Relaxed structures: I41md TaAs(001) on Fm-3m TiN(100)

4 cells of TaAs(001) on 5 of TiN(100), with [100] along [01-3]; the film is strained by −2.6% and −2.6% in the plane and +2.6% along its normal. The learned potential PET-MAD placed the film on the substrate, for up to three pairs of terminations. DFT then relaxed up to 6 Å on each side of the interface, with the rest of the substrate held and the rest of the film rigid, and the same atoms of each slab alone.

The interface (16 As, 30 N, 16 Ta and 30 Ti atoms), relaxed in r2SCAN+rVV10:
92
Lattice="2.9929 5.9858 0 -5.9858 2.9929 0 0 0 35.84" pbc="T T F"
N -5.984 2.993 6.534
N -2.991 2.993 6.534
N 0.001 2.993 6.534
N -2.991 5.985 6.534
N 0.001 5.985 6.534
Ti -1.496 1.494 6.716
Ti -4.489 4.487 6.716
Ti -1.496 4.487 6.716
Ti 1.497 4.487 6.716
Ti -1.496 7.48 6.716
N -1.497 1.495 8.697
Ti -2.995 2.991 8.717
Ti -0.002 2.991 8.717
N -4.49 4.488 8.697
N -1.497 4.488 8.697
N 1.496 4.488 8.697
Ti -2.995 5.984 8.717
Ti -0.002 5.984 8.717
Ti 2.991 5.984 8.717
N -1.497 7.481 8.697
Ti -1.499 1.496 10.797
N -2.993 2.992 10.827
N 0 2.992 10.827
Ti -4.492 4.489 10.797
Ti -1.499 4.489 10.797
Ti 1.494 4.489 10.797
N -2.993 5.984 10.827
N 0 5.985 10.827
N 2.992 5.984 10.827
Ti -1.499 7.482 10.797
N -1.498 1.496 12.874
Ti -5.98 2.997 12.928
Ti -3.002 2.989 12.928
Ti -0.004 2.999 12.931
N -4.491 4.495 12.93
N -1.505 4.489 12.929
N 1.502 4.489 12.929
Ti -2.994 5.985 12.934
Ti 0.001 5.979 12.931
N -1.498 7.476 12.93
Ti -1.498 1.497 14.949
N -5.976 2.99 15.006
N -3.006 2.996 15.005
N 0.002 3.005 15.003
N -0.005 5.974 15.003
Ti -4.481 4.529 15.075
Ti -1.54 4.495 15.076
Ti 1.535 4.484 15.076
N -2.995 5.986 15.123
Ti -1.509 7.443 15.075
Ti 0.03 0.137 17.041
N -1.498 1.497 16.978
Ti -3.024 2.856 17.039
Ti -0.134 3.021 17.029
Ti 0.129 5.959 17.029
N -1.566 4.408 17.285
N -4.566 4.564 17.308
N 1.561 4.573 17.285
Ti -2.995 5.987 17.26
N -1.423 7.41 17.306
Ta 0.789 2.16 19.406
Ta -2.141 3.805 19.392
Ta 2.13 5.182 19.393
Ta -0.797 6.826 19.405
As -1.501 1.501 20.374
As -4.494 2.996 20.406
As -0.005 4.493 20.44
As -2.997 5.99 20.407
Ta -0.014 0.754 22.376
Ta -2.988 2.247 22.376
Ta 1.5 3.744 22.398
Ta -1.509 5.243 22.398
As -0.751 2.998 23.417
As -3.752 4.489 23.415
As 0.742 5.989 23.417
As -2.243 7.492 23.416
Ta -1.501 1.501 25.392
Ta -4.494 2.997 25.392
Ta -0.004 4.494 25.392
Ta -2.997 5.99 25.392
As 0.744 2.249 26.419
As -2.249 3.745 26.419
As 2.24 5.242 26.419
As -0.752 6.738 26.419
Ta -0.756 2.989 28.436
Ta -3.749 4.485 28.436
Ta 0.74 5.982 28.436
Ta -2.252 7.478 28.436
As -0.009 0.746 29.431
As -3.002 2.242 29.431
As 1.487 3.738 29.431
As -1.506 5.235 29.431

The strained slab of I41md TaAs(001) alone (16 As and 16 Ta atoms), relaxed in r2SCAN+rVV10:
32
Lattice="2.9929 5.9858 0 -5.9858 2.9929 0 0 0 23.04" pbc="T T F"
Ta -0.587 6.864 6.45
Ta 0.742 2.039 6.45
Ta -2.421 3.619 6.45
Ta 2.237 5.451 6.45
As -0.034 4.441 7.146
As -2.973 6.042 7.146
As -1.466 1.573 7.548
As -4.534 2.923 7.548
Ta 1.489 3.745 9.225
Ta -1.504 5.241 9.225
Ta -0.007 0.752 9.448
Ta -3 2.249 9.447
As -0.734 3.039 10.383
As -3.727 4.536 10.374
As 0.72 5.947 10.374
As -2.273 7.444 10.383
Ta -1.503 1.501 12.356
Ta -4.496 2.997 12.356
Ta -0.007 4.494 12.356
Ta -3 5.99 12.356
As 0.741 2.249 13.383
As -2.251 3.745 13.383
As 2.238 5.242 13.383
As -0.755 6.738 13.383
Ta -0.759 2.989 15.399
Ta -3.751 4.485 15.399
Ta 0.738 5.981 15.399
Ta -2.255 7.478 15.399
As -0.012 0.745 16.395
As -3.005 2.242 16.395
As 1.485 3.738 16.395
As -1.508 5.234 16.395
